Relaxed structures: Pmmm KAuO2(010) on Fd-3m ZnGa2O4(100)

2 cells of KAuO2(010) on 1 of ZnGa2O4(100), with [001] along [011]; the film is strained by +1.4% and −2.7% in the plane and +0.0% along its normal. The learned potential PET-MAD placed the film on the substrate, for up to three pairs of terminations. DFT then relaxed up to 6 Å on each side of the interface, with the rest of the substrate held and the rest of the film rigid, and the same atoms of each slab alone.

The interface (14 Au, 18 Ga, 14 K, 64 O and 9 Zn atoms), relaxed in r2SCAN+rVV10:
119
Lattice="5.8848 0 0 0 5.8848 0 0 0 57.6" pbc="T T F"
O 1.332 3.342 6.533
O 4.409 5.254 6.921
Ga 5.814 4.226 7.004
Zn 2.412 2.984 8
Ga 4.343 5.882 8.722
O 5.83 1.241 8.85
O 2.846 1.336 8.939
O 0.041 4.487 8.937
O 2.821 4.586 9.076
Ga 1.335 0.024 9.166
Zn 5.871 2.815 10.003
O 4.246 0.009 10.882
O 1.597 0.03 11.044
Ga 2.969 1.47 11.034
Ga 2.954 4.426 11.034
O 1.618 2.926 11.119
O 4.271 2.94 11.118
Zn 5.804 0 12.079
O 2.942 1.605 13.013
O 2.942 4.279 13.013
Ga 1.471 2.942 13.108
Ga 4.414 2.942 13.108
O 0 1.605 13.203
O 0 4.279 13.203
Zn 2.942 0 14.149
O 1.337 2.942 15.094
O 4.548 2.942 15.094
Ga 0 1.471 15.189
Ga 0 4.414 15.189
O 1.337 0 15.284
O 4.548 0 15.284
Zn 2.942 2.942 16.229
O 0 1.337 17.175
O 0 4.548 17.175
Ga 1.471 0 17.269
Ga 4.414 0 17.269
O 2.942 1.337 17.364
O 2.942 4.548 17.364
Zn 0 2.942 18.31
O 1.605 0 19.255
O 4.279 0 19.255
Ga 2.942 1.471 19.35
O 1.605 2.942 19.445
O 4.279 2.942 19.445
Ga 2.942 4.414 19.35
Zn 5.881 5.811 20.377
O 2.944 4.271 21.34
O 2.95 1.612 21.351
O 5.865 1.606 21.395
Ga 1.456 2.962 21.411
Ga 4.414 2.964 21.428
O 5.87 4.254 21.57
Zn 3.001 5.843 22.505
Ga 5.883 1.321 23.265
O 1.291 2.841 23.364
O 4.572 2.836 23.508
O 1.361 0.03 23.591
O 4.619 5.858 23.59
Ga 0.03 4.404 23.706
Zn 2.895 2.253 24.265
O 0.43 4.414 25.56
O 2.545 1.324 25.824
Ga 1.527 5.76 25.902
K 5.238 2.323 26.771
O 1.288 5.874 27.879
Au 2.542 1.457 28.53
Au 2.561 4.396 28.458
O 3.909 5.881 28.465
O 1.192 2.937 28.571
O 3.794 2.938 28.975
K 5.545 4.473 30.159
K 5.529 1.509 30.302
O 1.263 0.027 31.887
O 3.983 0.028 31.989
Au 2.622 1.502 32
O 1.26 2.974 32.009
Au 2.623 4.441 31.997
O 3.978 2.972 32.109
K 5.579 1.503 33.757
K 5.579 4.446 33.757
O 1.28 0.033 35.516
O 3.992 0.031 35.517
Au 2.636 1.503 35.517
O 1.28 2.976 35.516
O 3.992 2.973 35.517
Au 2.636 4.445 35.517
K 5.579 1.503 37.277
K 5.579 4.446 37.277
O 1.28 0.033 39.036
O 3.992 0.031 39.037
Au 2.636 1.503 39.037
O 1.28 2.976 39.036
O 3.992 2.973 39.037
Au 2.636 4.445 39.037
K 5.579 1.503 40.797
K 5.579 4.446 40.797
O 1.28 0.033 42.556
O 3.992 0.031 42.557
Au 2.636 1.503 42.557
O 1.28 2.976 42.556
O 3.992 2.973 42.557
Au 2.636 4.445 42.557
K 5.579 1.503 44.317
K 5.579 4.446 44.317
O 1.276 0.032 46.066
O 3.998 0.03 46.068
Au 2.637 1.502 46.06
O 1.276 2.972 46.066
O 3.997 2.971 46.068
Au 2.637 4.444 46.066
K 5.58 4.447 47.761
K 5.579 1.504 47.948
Au 2.637 4.447 49.545
O 1.281 0.027 49.593
O 3.991 0.03 49.592
Au 2.635 1.505 49.6
O 1.283 2.983 49.586
O 3.99 2.98 49.586
K 5.578 4.448 51.123

The strained slab of Pmmm KAuO2(010) alone (14 Au, 14 K and 28 O atoms), relaxed in r2SCAN+rVV10:
56
Lattice="5.8848 0 0 0 5.8848 0 0 0 38.4" pbc="T T F"
K 5.564 1.512 7.164
O 1.271 0.047 8.642
O 3.971 0.047 8.643
O 1.27 2.981 8.64
O 3.972 2.982 8.64
Au 2.621 4.456 8.637
Au 2.621 1.514 8.678
K 5.564 4.456 10.288
K 5.564 1.514 10.49
O 1.262 0.041 12.163
O 3.982 0.041 12.165
Au 2.622 1.514 12.167
O 1.262 2.986 12.163
O 3.982 2.986 12.164
Au 2.622 4.456 12.162
K 5.566 1.513 13.922
K 5.566 4.455 13.922
O 1.268 0.043 15.681
O 3.979 0.04 15.682
Au 2.624 1.512 15.682
O 1.268 2.985 15.681
O 3.979 2.983 15.682
Au 2.624 4.455 15.682
K 5.566 1.513 17.442
K 5.566 4.455 17.442
O 1.268 0.043 19.201
O 3.979 0.04 19.203
Au 2.624 1.512 19.202
O 1.268 2.985 19.201
O 3.979 2.983 19.203
Au 2.624 4.455 19.202
K 5.566 1.513 20.962
K 5.566 4.455 20.962
O 1.268 0.043 22.721
O 3.979 0.04 22.723
Au 2.624 1.512 22.722
O 1.268 2.985 22.721
O 3.979 2.983 22.723
Au 2.624 4.455 22.722
K 5.566 1.513 24.482
K 5.566 4.455 24.482
O 1.264 0.041 26.231
O 3.986 0.039 26.233
Au 2.624 1.511 26.225
O 1.264 2.982 26.231
O 3.985 2.981 26.233
Au 2.625 4.454 26.231
K 5.567 4.456 27.927
K 5.567 1.514 28.113
Au 2.625 4.457 29.71
O 1.269 0.037 29.758
O 3.979 0.039 29.758
Au 2.623 1.514 29.765
O 1.27 2.992 29.751
O 3.978 2.99 29.751
K 5.565 4.458 31.288

The interface (14 Au, 18 Ga, 14 K, 64 O and 9 Zn atoms), relaxed in r2SCAN+rVV10:
119
Lattice="5.8848 0 0 0 5.8848 0 0 0 60.48" pbc="T T F"
O 1.43 2.676 7.36
O 4.224 3.878 7.38
Ga 5.842 3.439 7.723
Zn 2.922 2.997 8.416
O 5.827 1.24 9.518
O 0.058 4.543 9.469
O 2.95 1.308 9.642
Ga 1.42 0.058 9.721
O 2.896 4.616 9.724
Ga 4.431 5.833 9.666
Zn 0.006 2.873 10.647
O 4.273 5.873 11.626
O 1.605 0.027 11.654
Ga 2.963 1.48 11.679
Ga 2.927 4.418 11.697
O 1.61 2.937 11.776
O 4.279 2.945 11.773
Zn 5.872 0.001 12.762
O 2.942 1.605 13.674
O 2.942 4.279 13.674
Ga 1.471 2.942 13.769
Ga 4.414 2.942 13.769
O 0 1.605 13.864
O 0 4.279 13.864
Zn 2.942 0 14.809
Ga 0 1.471 15.849
O 1.337 2.942 15.754
O 4.548 2.942 15.754
Ga 0 4.414 15.849
O 1.337 0 15.944
O 4.548 0 15.944
Zn 2.942 2.942 16.89
O 0 1.337 17.835
O 0 4.548 17.835
Ga 1.471 0 17.93
Ga 4.414 0 17.93
O 2.942 1.337 18.025
O 2.942 4.548 18.025
Zn 0 2.942 18.97
O 1.605 0 19.915
O 4.279 0 19.915
Ga 2.942 1.471 20.01
Ga 2.942 4.414 20.01
O 1.605 2.942 20.105
O 4.279 2.942 20.105
Zn 0 5.883 21.017
O 2.944 1.609 22.01
O 2.941 4.277 22.01
Ga 1.471 2.934 22.092
Ga 4.409 2.953 22.093
O 5.874 1.602 22.157
O 0.009 4.282 22.161
Zn 3.002 0.002 23.131
Ga 5.846 1.429 24.094
O 1.272 2.927 24.089
O 4.577 2.953 24.118
Ga 0.02 4.451 24.105
O 4.618 5.854 24.308
O 1.35 0.035 24.372
Zn 2.933 2.944 25.291
Ga 2.555 5.871 26.033
O 3.102 1.529 26.508
O 2.37 4.246 26.527
K 2.71 2.888 28.819
O 1.219 1.286 30.471
O 4.153 1.284 30.505
O 1.219 4.489 30.483
O 4.153 4.489 30.505
Au 2.685 5.83 30.51
Au 5.628 5.829 30.476
K 5.629 2.885 32.084
K 2.683 2.888 32.248
O 1.209 1.303 33.972
O 4.153 1.303 33.978
O 1.209 4.471 33.973
O 4.153 4.471 33.979
Au 2.681 5.83 33.977
Au 5.623 5.83 33.974
K 2.682 2.888 35.718
K 5.624 2.888 35.718
O 1.209 1.301 37.479
O 4.151 1.301 37.479
O 1.212 4.474 37.477
O 4.154 4.474 37.477
Au 2.681 5.83 37.478
Au 5.623 5.83 37.478
K 2.682 2.888 39.238
K 5.624 2.888 39.238
O 1.209 1.301 40.999
O 4.151 1.301 40.999
O 1.212 4.474 40.997
O 4.154 4.474 40.997
Au 2.681 5.83 40.998
Au 5.623 5.83 40.998
K 2.682 2.888 42.758
K 5.624 2.888 42.758
O 1.209 1.301 44.519
O 4.151 1.301 44.519
O 1.212 4.474 44.517
O 4.154 4.474 44.517
Au 2.681 5.83 44.518
Au 5.623 5.83 44.518
K 2.682 2.888 46.278
K 5.624 2.888 46.278
O 1.208 1.307 48.029
O 4.149 1.306 48.029
O 1.21 4.47 48.027
O 4.15 4.47 48.027
Au 2.68 5.83 48.022
Au 5.622 5.831 48.027
K 5.625 2.889 49.723
K 2.682 2.888 49.909
O 4.158 1.299 51.548
O 4.161 4.477 51.547
Au 5.626 5.831 51.507
O 1.208 1.3 51.554
O 1.206 4.475 51.554
Au 2.683 5.829 51.561
K 5.626 2.887 53.084
